Relaxed crystal structures

La2Ga4O9 (Pbam), relaxed in r2SCAN:
{"group": "Pbam", "cell": {"a": 7.746, "b": 8.692, "c": 5.875}, "sites": [["La", "4g", 0.152, 0.318, 0], ["Ga", "4e", 0, 0, 0.256], ["Ga", "4h", 0.1404, 0.6656, 0.5], ["O", "2d", 0, 0.5, 0.5], ["O", "4g", 0.1615, 0.0493, 0], ["O", "4h", 0.1449, 0.0744, 0.5], ["O", "8i", 0.1021, 0.7796, 0.24]]}

La7Ga16MoO36 (Cm), relaxed in r2SCAN:
{"group": "Cm", "cell": {"a": 15.221, "b": 11.728, "c": 11.456, "beta": 131.35}, "sites": [["La", "2a", 0, 0, 0], ["La", "2a", 0.0374, 0, 0.3731], ["La", "2a", 0.1993, 0, 0.8747], ["La", "2a", 0.3618, 0, 0.5103], ["La", "2a", 0.5103, 0, 0.0315], ["La", "2a", 0.6687, 0, 0.8608], ["La", "2a", 0.8362, 0, 0.4986], ["Ga", "4b", 0.0067, 0.2602, 0.5277], ["Ga", "4b", 0.0309, 0.2593, 0.8426], ["Ga", "4b", 0.1573, 0.2386, 0.3386], ["Ga", "4b", 0.2553, 0.3719, 0.6784], ["Ga", "4b", 0.2709, 0.3713, 0.1933], ["Ga", "4b", 0.274, 0.1277, 0.183], ["Ga", "4b", 0.2802, 0.1281, 0.6922], ["Ga", "4b", 0.3735, 0.2664, 0.0264], ["Mo", "2a", 0.5275, 0, 0.3759], ["O", "2a", 0.1776, 0, 0.6523], ["O", "2a", 0.2144, 0, 0.2212], ["O", "2a", 0.3455, 0, 0.1431], ["O", "2a", 0.3884, 0, 0.7502], ["O", "2a", 0.6458, 0, 0.6128], ["O", "2a", 0.7149, 0, 0.2412], ["O", "2a", 0.8274, 0, 0.1464], ["O", "2a", 0.8569, 0, 0.7183], ["O", "4b", 0.0182, 0.1643, 0.1774], ["O", "4b", 0.0176, 0.3294, 0.6841], ["O", "4b", 0.1077, 0.1238, 0.9408], ["O", "4b", 0.1102, 0.3767, 0.9831], ["O", "4b", 0.1607, 0.2417, 0.6245], ["O", "4b", 0.1629, 0.378, 0.4209], ["O", "4b", 0.2169, 0.1185, 0.4758], ["O", "4b", 0.2323, 0.2458, 0.2618], ["O", "4b", 0.3128, 0.3846, 0.8884], ["O", "4b", 0.3152, 0.2538, 0.1232], ["O", "4b", 0.3499, 0.1321, 0.9251], ["O", "4b", 0.3747, 0.2608, 0.739], ["O", "4b", 0.4332, 0.1172, 0.392], ["O", "4b", 0.433, 0.3764, 0.4338]]}

La2Ga4O9 (C2/m), no spin, relaxed in r2SCAN:
{"group": "C2/m", "cell": {"a": 15.452, "b": 11.675, "c": 11.59, "beta": 130.72}, "sites": [["La", "4i", 0.006, 0, 0.193], ["La", "4i", 0.1649, 0, 0.6731], ["La", "4i", 0.3335, 0, 0.3183], ["La", "4i", 0.4757, 0, 0.8232], ["Ga", "8j", 0.0053, 0.2663, 0.6459], ["Ga", "8j", 0.1436, 0.2573, 0.1566], ["Ga", "8j", 0.2308, 0.3724, 0.9874], ["Ga", "8j", 0.2469, 0.128, 0.4943], ["O", "4g", 0, 0.32, 0], ["O", "4h", 0, 0.3427, 0.5], ["O", "4i", 0.147, 0, 0.4512], ["O", "4i", 0.1979, 0, 0.0342], ["O", "4i", 0.311, 0, 0.9426], ["O", "4i", 0.3489, 0, 0.5381], ["O", "8j", 0.0718, 0.1265, 0.727], ["O", "8j", 0.0856, 0.3815, 0.7873], ["O", "8j", 0.1461, 0.2523, 0.4485], ["O", "8j", 0.1674, 0.1223, 0.2554], ["O", "8j", 0.1937, 0.3776, 0.2896], ["O", "8j", 0.2093, 0.2442, 0.0681]]}

La7Ga16OsO36 (Cm), relaxed in r2SCAN:
{"group": "Cm", "cell": {"a": 15.171, "b": 11.71, "c": 11.38, "beta": 130.97}, "sites": [["La", "2a", 0, 0, 0], ["La", "2a", 0.0369, 0, 0.3733], ["La", "2a", 0.1971, 0, 0.8718], ["La", "2a", 0.3686, 0, 0.5122], ["La", "2a", 0.5278, 0, 0.3341], ["La", "2a", 0.6768, 0, 0.8635], ["La", "2a", 0.8393, 0, 0.5], ["Ga", "4b", 0.0068, 0.2606, 0.5311], ["Ga", "4b", 0.0288, 0.262, 0.8454], ["Ga", "4b", 0.1637, 0.2336, 0.3478], ["Ga", "4b", 0.2566, 0.3722, 0.6802], ["Ga", "4b", 0.2624, 0.3728, 0.1917], ["Ga", "4b", 0.2681, 0.1287, 0.1811], ["Ga", "4b", 0.2808, 0.128, 0.6955], ["Ga", "4b", 0.381, 0.2601, 0.0345], ["Os", "2a", 0.5077, 0, 0.9948], ["O", "2a", 0.1758, 0, 0.6527], ["O", "2a", 0.2107, 0, 0.2269], ["O", "2a", 0.3221, 0, 0.1293], ["O", "2a", 0.3872, 0, 0.7596], ["O", "2a", 0.6492, 0, 0.6233], ["O", "2a", 0.6913, 0, 0.2329], ["O", "2a", 0.822, 0, 0.152], ["O", "2a", 0.8604, 0, 0.7217], ["O", "4b", 0.0188, 0.1661, 0.1966], ["O", "4b", 0.02, 0.3327, 0.6904], ["O", "4b", 0.1013, 0.3845, 0.9854], ["O", "4b", 0.1022, 0.1248, 0.9373], ["O", "4b", 0.1631, 0.2392, 0.6383], ["O", "4b", 0.1878, 0.3676, 0.4502], ["O", "4b", 0.2234, 0.1147, 0.4846], ["O", "4b", 0.224, 0.245, 0.2528], ["O", "4b", 0.3008, 0.2549, 0.1056], ["O", "4b", 0.3217, 0.3812, 0.8985], ["O", "4b", 0.3751, 0.2583, 0.7454], ["O", "4b", 0.377, 0.1205, 0.9507], ["O", "4b", 0.4287, 0.1232, 0.3883], ["O", "4b", 0.4298, 0.3751, 0.433]]}

La7Ga16TaO36 (P1), relaxed in r2SCAN:
{"group": "P1", "cell": {"a": 9.618, "b": 10.893, "c": 9.934, "alpha": 66.62, "beta": 107, "gamma": 69.19}, "sites": [["Ta", "1a", 0.844, 0.2256, 0.0988], ["La", "1a", 0.1335, 0.7636, 0.9162], ["La", "1a", 0.3539, 0.4007, 0.7792], ["La", "1a", 0.6697, 0.5704, 0.2679], ["La", "1a", 0.86, 0.7433, 0.5753], ["La", "1a", 0.1201, 0.2693, 0.389], ["La", "1a", 0.3423, 0.9178, 0.2394], ["La", "1a", 0.6353, 0.1082, 0.7], ["Ga", "1a", -0.0201, 0.1284, 0.8422], ["Ga", "1a", 0.0133, 0.3709, 0.6403], ["Ga", "1a", 0.4654, 0.8986, 0.6292], ["Ga", "1a", 0.5368, 0.5926, 0.875], ["Ga", "1a", 0.8429, 0.6868, -0.0086], ["Ga", "1a", 0.1404, 0.8358, 0.5029], ["Ga", "1a", 0.3747, 1.0206, 0.874], ["Ga", "1a", 0.6276, 0.4778, 0.6369], ["Ga", "1a", 0.0174, 0.6127, 0.376], ["Ga", "1a", -0.0162, 0.8885, 0.1255], ["Ga", "1a", 0.5116, 0.374, 0.1475], ["Ga", "1a", 0.4863, 0.1224, 0.357], ["Ga", "1a", 0.888, 0.1276, 0.4773], ["Ga", "1a", 0.1079, 0.3957, 0.9878], ["Ga", "1a", 0.3545, 0.4708, 0.3617], ["Ga", "1a", 0.6437, 0.0228, 0.1347], ["O", "1a", -0.0044, 0.6066, -0.0764], ["O", "1a", 0.496, 0.3945, 0.5883], ["O", "1a", 0.8409, 0.13, 0.9595], ["O", "1a", 0.1344, 0.9106, 0.0416], ["O", "1a", 0.3667, 0.5572, 0.9096], ["O", "1a", 0.6992, 0.4137, 0.1209], ["O", "1a", 0.8523, 0.3509, 0.7105], ["O", "1a", 0.1697, 0.151, 0.8495], ["O", "1a", 0.3694, 0.7712, 0.6322], ["O", "1a", 0.6316, 0.718, 0.8678], ["O", "1a", 0.9113, 0.5608, 0.2136], ["O", "1a", 0.0549, 0.9769, 0.2702], ["O", "1a", 0.1318, 0.658, 0.5412], ["O", "1a", 0.8649, 0.8582, 0.9481], ["O", "1a", 0.3537, 0.0392, 0.6782], ["O", "1a", 0.643, 0.4358, 0.8425], ["O", "1a", 0.5383, 0.6601, 0.4385], ["O", "1a", 0.4722, 0.84, 1.0775], ["O", "1a", 0.0117, -0.1214, 0.6049], ["O", "1a", 0.5087, 0.1079, -0.0936], ["O", "1a", 0.8579, 0.5994, 0.4536], ["O", "1a", 0.1743, 0.3848, 0.5618], ["O", "1a", 0.3318, 0.0495, 0.3855], ["O", "1a", 0.6428, 0.9331, 0.6054], ["O", "1a", 0.8543, 0.8512, 0.2279], ["O", "1a", 0.1481, 0.6507, 0.2689], ["O", "1a", 0.3448, 0.2987, 0.1168], ["O", "1a", 0.6464, 0.1981, 0.3788], ["O", "1a", 0.9056, 0.0634, 0.7047], ["O", "1a", 0.0825, 0.4506, 0.7798], ["O", "1a", 0.0026, 0.297, 0.0824], ["O", "1a", 0.9226, 0.3063, 0.4845], ["O", "1a", 0.419, 0.5306, 0.2004], ["O", "1a", 0.5829, 0.9696, 0.2975], ["O", "1a", 0.6469, 0.2053, 0.0968], ["O", "1a", 0.3689, 0.2817, 0.4113]]}

La7Ga16WO36 (Cm), relaxed in r2SCAN:
{"group": "Cm", "cell": {"a": 15.23, "b": 11.725, "c": 11.421, "beta": 131.33}, "sites": [["La", "2a", 0, 0, 0], ["La", "2a", 0.0383, 0, 0.3735], ["La", "2a", 0.1976, 0, 0.8714], ["La", "2a", 0.369, 0, 0.5128], ["La", "2a", 0.5271, 0, 0.339], ["La", "2a", 0.6761, 0, 0.8626], ["La", "2a", 0.838, 0, 0.4978], ["Ga", "4b", 0.0068, 0.2598, 0.5304], ["Ga", "4b", 0.0306, 0.2611, 0.8461], ["Ga", "4b", 0.1645, 0.2339, 0.3471], ["Ga", "4b", 0.2574, 0.372, 0.6801], ["Ga", "4b", 0.2645, 0.3718, 0.1902], ["Ga", "4b", 0.2669, 0.1285, 0.1796], ["Ga", "4b", 0.2826, 0.1283, 0.6964], ["Ga", "4b", 0.3804, 0.2606, 0.0336], ["W", "2a", 0.5106, 0, 0.0033], ["O", "2a", 0.18, 0, 0.654], ["O", "2a", 0.2105, 0, 0.227], ["O", "2a", 0.3216, 0, 0.1295], ["O", "2a", 0.3933, 0, 0.7655], ["O", "2a", 0.6499, 0, 0.6231], ["O", "2a", 0.6912, 0, 0.2278], ["O", "2a", 0.8236, 0, 0.1519], ["O", "2a", 0.8606, 0, 0.721], ["O", "4b", 0.0195, 0.1656, 0.1956], ["O", "4b", 0.0204, 0.3303, 0.6897], ["O", "4b", 0.104, 0.1241, 0.9391], ["O", "4b", 0.1036, 0.3837, 0.9826], ["O", "4b", 0.1628, 0.2393, 0.6343], ["O", "4b", 0.1885, 0.3681, 0.4489], ["O", "4b", 0.2237, 0.246, 0.2511], ["O", "4b", 0.2252, 0.1153, 0.4853], ["O", "4b", 0.3043, 0.2539, 0.109], ["O", "4b", 0.3211, 0.3814, 0.8974], ["O", "4b", 0.3723, 0.1212, 0.9475], ["O", "4b", 0.3769, 0.2585, 0.7482], ["O", "4b", 0.4275, 0.1231, 0.3893], ["O", "4b", 0.4302, 0.3761, 0.4323]]}

La7Ga16HfO36 (P1), relaxed in r2SCAN:
{"group": "P1", "cell": {"a": 9.652, "b": 10.102, "c": 10.77, "alpha": 67.17, "beta": 111.23, "gamma": 72.36}, "sites": [["Hf", "1a", 0.8361, 0.243, 0.0737], ["La", "1a", 0.1582, 0.7689, 0.9232], ["La", "1a", 0.3567, 0.4228, 0.7558], ["La", "1a", 0.6651, 0.5984, 0.237], ["La", "1a", 0.8674, 0.7144, 0.61], ["La", "1a", 0.1217, 0.2647, 0.3905], ["La", "1a", 0.3302, 0.9128, 0.2578], ["La", "1a", 0.6259, 0.0908, 0.7274], ["Ga", "1a", -0.0204, 0.1467, 0.8676], ["Ga", "1a", 0.0166, 0.3622, 0.6296], ["Ga", "1a", 0.4917, 0.8706, 0.6133], ["Ga", "1a", 0.5156, 0.6284, 0.885], ["Ga", "1a", 0.8852, 0.6209, 0.0102], ["Ga", "1a", 0.1147, 0.873, 0.5112], ["Ga", "1a", 0.3569, 1.0062, 0.8262], ["Ga", "1a", 0.6404, 0.5001, 0.6649], ["Ga", "1a", 0.0132, 0.629, 0.3825], ["Ga", "1a", -0.0293, 0.8747, 0.103], ["Ga", "1a", 0.5348, 0.3413, 0.1328], ["Ga", "1a", 0.4745, 0.1565, 0.3693], ["Ga", "1a", 0.8566, 0.1402, 0.5348], ["Ga", "1a", 0.1392, 0.3605, 0.9803], ["Ga", "1a", 0.365, 0.5016, 0.3746], ["Ga", "1a", 0.62, 0.0099, 0.1058], ["O", "1a", 0.0153, 0.5848, -0.0906], ["O", "1a", 0.502, 0.4195, 0.5926], ["O", "1a", 0.8256, 0.1205, 0.9575], ["O", "1a", 0.1305, 0.9188, 0.0468], ["O", "1a", 0.3657, 0.5428, 0.9235], ["O", "1a", 0.6973, 0.4218, 0.1171], ["O", "1a", 0.8518, 0.3769, 0.7036], ["O", "1a", 0.151, 0.1279, 0.7997], ["O", "1a", 0.3518, 0.772, 0.6445], ["O", "1a", 0.6539, 0.7198, 0.8483], ["O", "1a", 0.9213, 0.5634, 0.2184], ["O", "1a", 0.0162, 1.066, 0.3137], ["O", "1a", 0.0879, 0.6938, 0.5364], ["O", "1a", 0.8966, 0.8175, 0.9588], ["O", "1a", 0.3725, 0.0405, 0.651], ["O", "1a", 0.6328, 0.4535, 0.8458], ["O", "1a", 0.584, 0.718, 0.5461], ["O", "1a", 0.4223, 0.7837, 0.9454], ["O", "1a", 0.0088, -0.0821, 0.6167], ["O", "1a", 0.4953, 0.0933, -0.1117], ["O", "1a", 0.8564, 0.5975, 0.4547], ["O", "1a", 0.1723, 0.3905, 0.5546], ["O", "1a", 0.335, 0.056, 0.3817], ["O", "1a", 0.6486, 0.9551, 0.5834], ["O", "1a", 0.8478, 0.859, 0.2044], ["O", "1a", 0.1641, 0.6795, 0.3109], ["O", "1a", 0.3689, 0.2648, 0.143], ["O", "1a", 0.6461, 0.2147, 0.3586], ["O", "1a", 0.868, 0.0872, 0.7229], ["O", "1a", 0.1276, 0.4174, 0.7891], ["O", "1a", 0.0566, 0.2149, 0.0342], ["O", "1a", 0.9106, 0.3031, 0.4709], ["O", "1a", 0.4227, 0.5911, 0.2334], ["O", "1a", 0.528, 0.9007, 0.1931], ["O", "1a", 0.632, 0.1983, 0.0788], ["O", "1a", 0.3663, 0.3084, 0.4093]]}

La7Ga16RuO36 (P1), relaxed in r2SCAN:
{"group": "P1", "cell": {"a": 9.597, "b": 10.679, "c": 10.149, "alpha": 67.65, "beta": 108.36, "gamma": 69.31}, "sites": [["Ru", "1a", 0.8207, 0.2516, 0.0528], ["La", "1a", 0.1588, 0.7626, 0.9284], ["La", "1a", 0.3575, 0.403, 0.7736], ["La", "1a", 0.6629, 0.5707, 0.2611], ["La", "1a", 0.8635, 0.7496, 0.57], ["La", "1a", 0.1166, 0.267, 0.3711], ["La", "1a", 0.3169, 0.9458, 0.2283], ["La", "1a", 0.6168, 0.1009, 0.7198], ["Ga", "1a", -0.0348, 0.136, 0.8433], ["Ga", "1a", 0.0166, 0.3704, 0.6416], ["Ga", "1a", 0.4786, 0.8927, 0.6293], ["Ga", "1a", 0.5354, 0.6012, 0.8774], ["Ga", "1a", 0.8578, 0.6789, -0.0035], ["Ga", "1a", 0.1435, 0.8402, 0.4952], ["Ga", "1a", 0.3625, 1.0066, 0.8604], ["Ga", "1a", 0.6145, 0.4951, 0.6216], ["Ga", "1a", 0.0153, 0.6123, 0.374], ["Ga", "1a", -0.0197, 0.8922, 0.1285], ["Ga", "1a", 0.5168, 0.3698, 0.1347], ["Ga", "1a", 0.4906, 0.1246, 0.3583], ["Ga", "1a", 0.8708, 0.1243, 0.516], ["Ga", "1a", 0.1116, 0.3962, 0.9802], ["Ga", "1a", 0.3574, 0.4699, 0.3607], ["Ga", "1a", 0.6392, 0.03, 0.1358], ["O", "1a", 0.0106, 0.6066, -0.0724], ["O", "1a", 0.4945, 0.3954, 0.5846], ["O", "1a", 0.8266, 0.1299, 0.9461], ["O", "1a", 0.1303, 0.9172, 0.0453], ["O", "1a", 0.3617, 0.5621, 0.904], ["O", "1a", 0.6975, 0.4237, 0.1146], ["O", "1a", 0.8394, 0.36, 0.6866], ["O", "1a", 0.1582, 0.1468, 0.8338], ["O", "1a", 0.37, 0.7743, 0.6352], ["O", "1a", 0.6486, 0.7147, 0.8575], ["O", "1a", 0.9106, 0.5588, 0.2113], ["O", "1a", 0.062, 0.9766, 0.2731], ["O", "1a", 0.1248, 0.6635, 0.5431], ["O", "1a", 0.8651, 0.8572, 0.9575], ["O", "1a", 0.3633, 0.0449, 0.6685], ["O", "1a", 0.6238, 0.4554, 0.8209], ["O", "1a", 0.5199, 0.6755, 0.4215], ["O", "1a", 0.4219, 0.8046, 1.0025], ["O", "1a", 0.0142, -0.088, 0.5842], ["O", "1a", 0.4981, 0.0881, -0.0788], ["O", "1a", 0.855, 0.5968, 0.4495], ["O", "1a", 0.1698, 0.3805, 0.5571], ["O", "1a", 0.3385, 0.0448, 0.3929], ["O", "1a", 0.6511, 0.9369, 0.6003], ["O", "1a", 0.852, 0.853, 0.2301], ["O", "1a", 0.1503, 0.65, 0.2775], ["O", "1a", 0.3504, 0.2928, 0.1189], ["O", "1a", 0.6543, 0.1921, 0.3614], ["O", "1a", 0.8855, 0.0616, 0.7173], ["O", "1a", 0.0855, 0.4525, 0.7747], ["O", "1a", 0.0309, 0.2769, 0.0757], ["O", "1a", 0.9238, 0.2789, 0.4703], ["O", "1a", 0.4236, 0.5213, 0.205], ["O", "1a", 0.5841, 0.9651, 0.2975], ["O", "1a", 0.6234, 0.2249, 0.0657], ["O", "1a", 0.3716, 0.2788, 0.4092]]}

La7Ga16ZrO36 (P1), relaxed in r2SCAN:
{"group": "P1", "cell": {"a": 9.668, "b": 10.093, "c": 10.769, "alpha": 67.22, "beta": 111.23, "gamma": 72.41}, "sites": [["Zr", "1a", 0.8371, 0.2437, 0.0759], ["La", "1a", 0.1563, 0.7698, 0.9227], ["La", "1a", 0.3561, 0.4227, 0.7571], ["La", "1a", 0.6645, 0.5987, 0.2368], ["La", "1a", 0.8664, 0.7125, 0.6118], ["La", "1a", 0.1224, 0.2633, 0.3921], ["La", "1a", 0.3312, 0.9098, 0.2586], ["La", "1a", 0.6254, 0.0919, 0.7276], ["Ga", "1a", -0.0199, 0.1469, 0.8689], ["Ga", "1a", 0.0152, 0.3626, 0.6293], ["Ga", "1a", 0.4906, 0.8705, 0.6139], ["Ga", "1a", 0.5128, 0.6289, 0.8856], ["Ga", "1a", 0.881, 0.6238, 0.0086], ["Ga", "1a", 0.1141, 0.8725, 0.5138], ["Ga", "1a", 0.3559, 1.0069, 0.8266], ["Ga", "1a", 0.6398, 0.4992, 0.6665], ["Ga", "1a", 0.0131, 0.6296, 0.3835], ["Ga", "1a", -0.0304, 0.8752, 0.1024], ["Ga", "1a", 0.5325, 0.3421, 0.1333], ["Ga", "1a", 0.4742, 0.1556, 0.3706], ["Ga", "1a", 0.8552, 0.1407, 0.535], ["Ga", "1a", 0.1404, 0.3581, 0.9816], ["Ga", "1a", 0.3643, 0.5017, 0.3758], ["Ga", "1a", 0.6195, 0.0101, 0.1063], ["O", "1a", 0.0138, 0.5803, -0.0851], ["O", "1a", 0.5007, 0.4193, 0.5938], ["O", "1a", 0.8261, 0.1207, 0.9575], ["O", "1a", 0.1299, 0.9175, 0.0468], ["O", "1a", 0.3619, 0.5439, 0.9231], ["O", "1a", 0.6907, 0.4258, 0.117], ["O", "1a", 0.8513, 0.378, 0.7047], ["O", "1a", 0.1501, 0.1289, 0.7997], ["O", "1a", 0.3504, 0.7723, 0.6457], ["O", "1a", 0.6515, 0.72, 0.8489], ["O", "1a", 0.9222, 0.5611, 0.2165], ["O", "1a", 0.0154, 1.0663, 0.3173], ["O", "1a", 0.0864, 0.6942, 0.5369], ["O", "1a", 0.8944, 0.819, 0.9574], ["O", "1a", 0.3724, 0.0406, 0.6519], ["O", "1a", 0.6296, 0.4541, 0.8461], ["O", "1a", 0.5835, 0.7172, 0.5478], ["O", "1a", 0.4195, 0.7849, 0.9453], ["O", "1a", 0.0073, -0.0825, 0.6184], ["O", "1a", 0.4946, 0.0937, -0.1113], ["O", "1a", 0.856, 0.5978, 0.4547], ["O", "1a", 0.1707, 0.3914, 0.5543], ["O", "1a", 0.335, 0.0546, 0.3825], ["O", "1a", 0.648, 0.9544, 0.5847], ["O", "1a", 0.8462, 0.8581, 0.2034], ["O", "1a", 0.1624, 0.6797, 0.3107], ["O", "1a", 0.3678, 0.2657, 0.1442], ["O", "1a", 0.6449, 0.2147, 0.3596], ["O", "1a", 0.8671, 0.0886, 0.7231], ["O", "1a", 0.1262, 0.4189, 0.789], ["O", "1a", 0.0621, 0.2097, 0.0354], ["O", "1a", 0.91, 0.3032, 0.4712], ["O", "1a", 0.4245, 0.5932, 0.2379], ["O", "1a", 0.5279, 0.9005, 0.1938], ["O", "1a", 0.6289, 0.1992, 0.0792], ["O", "1a", 0.3654, 0.3088, 0.4093]]}

La7Ga16ZrO36 (P1), relaxed in HSEsol:
{"group": "P1", "cell": {"a": 9.582, "b": 10.011, "c": 10.67, "alpha": 67.28, "beta": 111.24, "gamma": 72.36}, "sites": [["Zr", "1a", 0.8378, 0.2438, 0.076], ["La", "1a", 0.157, 0.7696, 0.9229], ["La", "1a", 0.3572, 0.4218, 0.7573], ["La", "1a", 0.6651, 0.5978, 0.2366], ["La", "1a", 0.8689, 0.7108, 0.6135], ["La", "1a", 0.1236, 0.2622, 0.393], ["La", "1a", 0.3326, 0.9108, 0.2575], ["La", "1a", 0.6257, 0.0927, 0.7267], ["Ga", "1a", -0.0188, 0.1462, 0.8692], ["Ga", "1a", 0.0156, 0.3624, 0.6291], ["Ga", "1a", 0.4917, 0.8699, 0.6138], ["Ga", "1a", 0.513, 0.6284, 0.8853], ["Ga", "1a", 0.8815, 0.6246, 0.0083], ["Ga", "1a", 0.1146, 0.8716, 0.5135], ["Ga", "1a", 0.3573, 1.0063, 0.827], ["Ga", "1a", 0.6401, 0.4992, 0.6664], ["Ga", "1a", 0.0134, 0.6287, 0.3832], ["Ga", "1a", -0.0295, 0.8752, 0.1025], ["Ga", "1a", 0.5329, 0.342, 0.1333], ["Ga", "1a", 0.4749, 0.1548, 0.371], ["Ga", "1a", 0.8562, 0.1398, 0.5352], ["Ga", "1a", 0.141, 0.3574, 0.9822], ["Ga", "1a", 0.3646, 0.5012, 0.375], ["Ga", "1a", 0.6204, 0.0101, 0.1056], ["O", "1a", 0.0157, 0.5798, -0.0838], ["O", "1a", 0.5018, 0.4184, 0.5935], ["O", "1a", 0.8265, 0.1209, 0.9571], ["O", "1a", 0.1315, 0.9167, 0.048], ["O", "1a", 0.3621, 0.5433, 0.9233], ["O", "1a", 0.6916, 0.4255, 0.1169], ["O", "1a", 0.8523, 0.3777, 0.7052], ["O", "1a", 0.151, 0.1284, 0.7997], ["O", "1a", 0.3511, 0.772, 0.6457], ["O", "1a", 0.653, 0.7181, 0.8487], ["O", "1a", 0.923, 0.5608, 0.2163], ["O", "1a", 0.0153, 1.0668, 0.3175], ["O", "1a", 0.0874, 0.6926, 0.5376], ["O", "1a", 0.8944, 0.82, 0.9564], ["O", "1a", 0.3748, 0.0395, 0.6525], ["O", "1a", 0.6289, 0.4535, 0.8458], ["O", "1a", 0.5836, 0.7173, 0.5465], ["O", "1a", 0.4209, 0.7841, 0.9455], ["O", "1a", 0.0074, -0.084, 0.6184], ["O", "1a", 0.4952, 0.0949, -0.1127], ["O", "1a", 0.8559, 0.5978, 0.4541], ["O", "1a", 0.1714, 0.3904, 0.5544], ["O", "1a", 0.335, 0.0544, 0.3825], ["O", "1a", 0.6492, 0.9536, 0.5844], ["O", "1a", 0.8477, 0.8581, 0.2039], ["O", "1a", 0.1632, 0.6789, 0.3107], ["O", "1a", 0.3697, 0.2627, 0.1448], ["O", "1a", 0.6449, 0.2154, 0.3596], ["O", "1a", 0.8693, 0.0869, 0.7241], ["O", "1a", 0.1264, 0.419, 0.789], ["O", "1a", 0.0628, 0.2085, 0.0358], ["O", "1a", 0.9108, 0.3027, 0.4709], ["O", "1a", 0.4233, 0.5915, 0.2347], ["O", "1a", 0.5281, 0.899, 0.1908], ["O", "1a", 0.6297, 0.1993, 0.0788], ["O", "1a", 0.3663, 0.3073, 0.4105]]}
